Relaxed surfaces of Sr2Rh3Ge (R-3m)

Miller indices refer to the conventional cell with roughly a = 5.7 Å, c = 11.9 Å. A slab's termination, or an adsorbate's site, needn't be the most stable one. Unless it was free, the lattice is the bulk crystal's, which may come from another functional.

A (0001) slab (8 Ge, 24 Rh and 16 Sr atoms), relaxed in r2SCAN:
48
Lattice="5.6804 0 0 0 9.8388 0 0 0 31.7054" pbc="T T F"
Sr 2.84 1.727 7.916
Sr 0 6.388 8.049
Ge 0 0.021 8.124
Rh 0 1.91 9.597
Rh 1.546 8.867 9.648
Rh 4.134 8.867 9.648
Rh 1.476 4.125 9.802
Rh 4.205 4.125 9.802
Rh 2.84 6.537 9.81
Sr 2.84 1.624 11.209
Sr 0 6.564 11.301
Ge 0 3.337 11.78
Ge 2.84 8.149 11.853
Sr 0 0.018 12.111
Sr 2.84 4.907 12.339
Rh 1.41 2.451 13.789
Rh 4.271 2.451 13.789
Rh 0 4.916 13.842
Rh 2.84 9.837 13.799
Rh 1.416 7.39 13.857
Rh 4.264 7.39 13.857
Sr 0 9.83 15.309
Sr 2.84 4.932 15.405
Ge 2.84 1.644 15.813
Ge 0 6.555 15.893
Sr 0 3.267 16.3
Sr 2.84 8.208 16.396
Rh 1.424 0.809 17.849
Rh 4.256 0.809 17.849
Rh 2.84 3.283 17.863
Rh 1.43 5.748 17.916
Rh 4.25 5.748 17.916
Rh 0 8.201 17.906
Sr 0 3.292 19.366
Sr 2.84 8.181 19.595
Ge 0 0.05 19.852
Ge 2.84 4.862 19.925
Sr 2.84 1.635 20.404
Sr 0 6.575 20.496
Rh 0 1.662 21.896
Rh 1.364 4.074 21.904
Rh 4.316 4.074 21.904
Rh 2.84 6.289 22.108
Rh 1.294 9.171 22.058
Rh 4.387 9.171 22.058
Ge 2.84 8.178 23.582
Sr 2.84 1.811 23.657
Sr 0 6.472 23.79

A (0001) slab (4 Ge, 12 Rh and 8 Sr atoms), relaxed in r2SCAN with the first 10 atoms held:
24
Lattice="5.6804 0 0 -2.8402 4.9194 0 0 0 31.2268" pbc="T T F"
Sr 0 0 12.255
Rh 2.84 0 13.815
Rh -1.42 2.46 13.815
Rh 1.42 2.46 13.815
Sr 0 0 15.374
Ge 2.84 1.64 15.853
Sr 0 3.28 16.331
Rh 1.42 0.82 17.891
Rh 4.26 0.82 17.891
Rh 2.84 3.28 17.891
Sr 2.84 1.64 7.825
Ge 0 0 8.092
Rh 0 1.773 9.702
Rh -1.305 4.033 9.702
Rh 1.305 4.033 9.702
Sr 2.84 1.64 11.181
Ge 0 3.28 11.867
Sr 0 3.28 19.431
Ge 0 0 20.006
Sr 2.84 1.64 20.422
Rh 0 1.65 21.936
Rh -1.411 4.094 21.936
Rh 1.411 4.094 21.936
Sr 2.84 1.64 23.614

A (10-11) slab (6 Ge, 18 Rh and 12 Sr atoms), relaxed in r2SCAN:
36
Lattice="5.6804 0 0 0 8.7876 0 0 0 29.0919" pbc="T T F"
Sr 0 6.805 8.039
Sr 2.84 2.42 8.173
Rh 2.84 5.737 8.164
Rh 1.441 4.541 9.945
Rh 4.239 4.541 9.945
Ge 2.84 7.288 9.918
Rh 1.296 0.375 9.975
Rh 4.385 0.375 9.975
Ge 0 2.591 10.07
Sr 0 6.742 11.589
Sr 2.84 2.349 11.69
Rh 0 3.852 12.308
Rh 2.84 8.24 12.272
Sr 2.84 5.286 12.775
Sr 0 0.86 12.897
Rh 1.42 2.919 14.546
Rh 4.26 2.919 14.546
Ge 0 5.129 14.54
Rh 1.42 7.313 14.546
Rh 4.26 7.313 14.546
Ge 2.84 0.709 14.551
Sr 2.84 4.977 16.195
Sr 0 0.552 16.317
Rh 2.84 1.986 16.784
Rh 0 6.385 16.82
Sr 0 3.489 17.402
Sr 2.84 7.883 17.503
Ge 2.84 3.246 19.022
Rh 1.399 1.297 19.147
Rh 4.281 1.297 19.147
Rh 1.545 5.463 19.117
Rh 4.136 5.463 19.117
Ge 0 7.337 19.174
Rh 0 0.1 20.928
Sr 0 3.417 20.919
Sr 2.84 7.82 21.053

A (20-25) slab (12 Ge, 36 Rh and 24 Sr atoms), relaxed in r2SCAN:
72
Lattice="11.3609 0 0 -2.8402 11.5624 0 0 0 25.806" pbc="T T F"
Sr 0.009 4.581 7.791
Sr 5.669 4.69 7.821
Ge 0.006 0.517 7.939
Rh 1.641 2.093 8.686
Rh 9.725 2.08 8.689
Sr 0.135 10.865 8.726
Sr 5.541 10.869 8.717
Rh -0.004 7.636 8.817
Rh 5.679 7.689 8.842
Rh 4.292 2.135 8.882
Rh 7.064 2.13 8.868
Sr 8.524 8.532 9.067
Sr 2.833 8.332 9.163
Ge 8.466 4.048 9.62
Ge 2.894 4.056 9.646
Rh -1.379 5.891 10.244
Rh 0.003 0.19 10.327
Rh 1.367 5.881 10.292
Rh 4.313 5.925 10.322
Rh 7.06 5.936 10.272
Rh 5.675 0.367 10.356
Sr -0.004 3.169 11.017
Ge 0.001 8.197 11.126
Sr 5.687 3.294 11.178
Ge 5.68 8.22 11.162
Sr 2.831 1.344 11.472
Sr 8.528 1.337 11.465
Rh -1.449 10.091 11.762
Rh 1.475 10.086 11.769
Rh 4.197 10.098 11.78
Rh 7.142 10.101 11.774
Rh 8.549 4.295 12.14
Rh 2.816 4.303 12.168
Sr 8.525 7.226 12.487
Sr 2.836 7.262 12.592
Ge 0.002 0.539 12.936
Ge 5.679 0.558 12.87
Sr 0.004 5.398 13.214
Sr 5.676 5.434 13.319
Rh 0.025 8.357 13.638
Rh 5.652 8.365 13.666
Rh 1.366 2.573 14.037
Rh 4.289 2.569 14.044
Rh 7.059 2.558 14.032
Rh 10.004 2.562 14.026
Sr 0.009 11.316 14.334
Sr 5.673 11.323 14.341
Ge 8.521 4.44 14.644
Sr 8.514 9.366 14.628
Ge 2.839 4.463 14.68
Sr 2.844 9.491 14.789
Rh 0.006 0.731 15.45
Rh 5.677 0.907 15.479
Rh -1.473 6.735 15.484
Rh 7.141 6.724 15.534
Rh 1.473 6.779 15.514
Rh 4.22 6.768 15.562
Ge -0.054 8.604 16.16
Ge 5.735 8.611 16.186
Sr 0.007 4.328 16.643
Sr 5.677 4.128 16.739
Rh -1.452 10.525 16.924
Rh 7.138 10.529 16.938
Rh 2.844 5.024 16.989
Rh 8.522 4.97 16.964
Sr 2.705 1.794 17.08
Sr 8.66 1.791 17.089
Rh 1.2 10.567 17.12
Rh 4.476 10.579 17.117
Ge 5.674 0.58 17.867
Sr 8.532 7.969 17.985
Sr 2.831 8.078 18.015

A (01-12) slab (8 Ge, 24 Rh and 16 Sr atoms), relaxed in r2SCAN:
48
Lattice="5.2319 0 0 0 11.3609 0 0 0 30.7316" pbc="T T F"
Rh 0.371 8.521 7.875
Ge 3.008 8.521 8.004
Sr 4.724 5.714 8.28
Sr 4.724 11.327 8.28
Rh 2.084 6.948 9.627
Rh 2.084 10.093 9.627
Rh 2.032 1.469 9.82
Rh 2.032 4.212 9.82
Sr 4.749 2.84 10.51
Sr 4.83 8.521 10.576
Rh 3.616 0.024 11.421
Rh 3.616 5.656 11.421
Ge 0.853 0.05 11.538
Ge 0.853 5.631 11.538
Sr 2.351 8.521 12.445
Sr 2.337 2.84 12.562
Rh 5.088 7.087 13.444
Rh 5.088 9.955 13.444
Rh 5.09 1.429 13.482
Rh 5.09 4.251 13.482
Sr 2.616 5.685 14.363
Sr 2.616 11.357 14.363
Rh 1.418 8.521 15.323
Ge 4.031 8.521 15.316
Rh 1.389 2.84 15.408
Ge 4.008 2.84 15.416
Sr 0.191 0.004 16.369
Sr 0.191 5.676 16.369
Rh 2.948 7.11 17.25
Rh 2.948 9.931 17.25
Rh 2.951 1.406 17.288
Rh 2.951 4.274 17.288
Sr 0.47 8.521 18.17
Sr 0.456 2.84 18.287
Ge 1.954 5.73 19.194
Ge 1.954 11.311 19.194
Rh 4.422 5.705 19.31
Rh 4.422 11.337 19.31
Sr 3.209 2.84 20.156
Sr 3.29 8.521 20.221
Rh 0.775 7.149 20.912
Rh 0.775 9.892 20.912
Rh 0.723 1.268 21.105
Rh 0.723 4.413 21.105
Sr 3.315 0.034 22.452
Sr 3.315 5.646 22.452
Ge 5.031 2.84 22.727
Rh 2.436 2.84 22.856

A (0001) slab with CO added as an adsorbate (1 C, 2 Ge, 1 O, 6 Rh and 4 Sr atoms), relaxed in RPBE with the first 7 atoms held:
14
Lattice="5.7778 0 0 -2.8889 5.0037 0 0 0 23.234" pbc="T T F"
Sr 2.889 1.668 6.646
Ge 0 0 6.817
Rh 0 1.808 8.448
Rh -1.323 4.1 8.448
Rh 1.323 4.1 8.448
Sr 2.889 1.668 10.124
Ge 0 3.336 10.61
Sr 0.003 0.002 11.102
Rh 1.407 2.562 12.707
Rh 0.032 4.948 12.706
Rh -1.445 2.503 12.82
C 2.826 1.634 13.893
Sr 0.345 0.198 14.548
O 2.601 1.506 15.154

A (0001) slab with CO added as an adsorbate (1 C, 2 Ge, 1 O, 6 Rh and 4 Sr atoms), relaxed in RPBE with the first 7 atoms held:
14
Lattice="5.7778 0 0 -2.8889 5.0037 0 0 0 23.234" pbc="T T F"
Sr 2.889 1.668 6.646
Ge 0 0 6.817
Rh 0 1.808 8.448
Rh -1.323 4.1 8.448
Rh 1.323 4.1 8.448
Sr 2.889 1.668 10.124
Ge 0 3.336 10.61
Sr 0 0.002 11.08
Rh 0 4.933 12.709
Rh -1.437 2.533 12.757
Rh 1.437 2.533 12.757
C 2.889 1.619 13.899
Sr 0 0.251 14.512
O 2.889 1.475 15.169

A (0001) slab (2 Ge, 6 Rh and 4 Sr atoms), relaxed in RPBE with the first 7 atoms held:
12
Lattice="5.7778 0 0 -2.8889 5.0037 0 0 0 23.234" pbc="T T F"
Sr 2.889 1.668 6.646
Ge 0 0 6.817
Rh 0 1.808 8.448
Rh -1.323 4.1 8.448
Rh 1.323 4.1 8.448
Sr 2.889 1.668 10.124
Ge 0 3.336 10.61
Sr 2.886 5.002 11.014
Rh -1.418 2.511 12.652
Rh 1.401 2.507 12.65
Rh -0.03 4.964 12.651
Sr 2.832 4.973 14.325
